Relaxed structures from a DFT study of the gas-phase oxidative addition Ir(C2H4)(acac) + NH3 → IrH(C2H4)(acac)(NH2); acac: acetylacetonate

They can include metastable forms and fragments. Learned potentials proposed many of the starting structures.

A free molecule (7 C, 14 H, 1 Ir, 1 N and 2 O atoms, singlet), relaxed in ωB97X-D3(BJ):
25
pbc="F F F"
Ir 0.797 -0.773 -0.684
C 0.136 -2.645 -1.395
H -0.923 -2.775 -1.152
H 0.809 -3.421 -1.016
C 0.513 -1.855 -2.496
H -0.257 -1.402 -3.126
H 1.474 -2.016 -2.996
C 1.172 2.484 2.119
H 1.778 1.972 2.882
H 0.445 3.144 2.611
H 1.86 3.087 1.506
C 0.514 1.448 1.241
O 1.345 0.673 0.649
C -0.883 1.405 1.161
H -1.423 2.15 1.745
C -1.673 0.451 0.474
C -3.176 0.505 0.626
H -3.509 1.358 1.232
H -3.52 -0.429 1.095
H -3.637 0.56 -0.372
O -1.248 -0.482 -0.263
H 0.374 0.331 -1.678
N 2.643 -1.307 -0.611
H 3.287 -0.64 -0.201
H 3.102 -1.823 -1.352

The reactants' complex (7 C, 14 H, 1 Ir, 1 N and 2 O atoms, singlet), relaxed in ωB97X-D3(BJ):
25
pbc="F F F"
Ir 0.763 0.489 -0.769
C 1.323 2.474 -0.976
H 0.92 3.102 -0.172
H 2.397 2.638 -1.152
C 0.476 2.086 -2.059
H -0.569 2.42 -2.074
H 0.9 1.953 -3.065
C -0.065 -3.258 1.228
H 0.929 -3.412 1.677
H -0.122 -3.897 0.333
H -0.838 -3.566 1.944
C -0.2 -1.813 0.811
O 0.69 -1.42 -0.027
C -1.235 -1.038 1.343
H -1.904 -1.534 2.047
C -1.509 0.323 1.066
C -2.691 0.985 1.735
H -3.184 0.328 2.463
H -2.355 1.904 2.237
H -3.42 1.28 0.964
O -0.854 1.075 0.286
N 2.421 -0.179 -1.827
H 3.266 0.334 -1.588
H 2.571 -1.158 -1.592
H 2.291 -0.114 -2.834
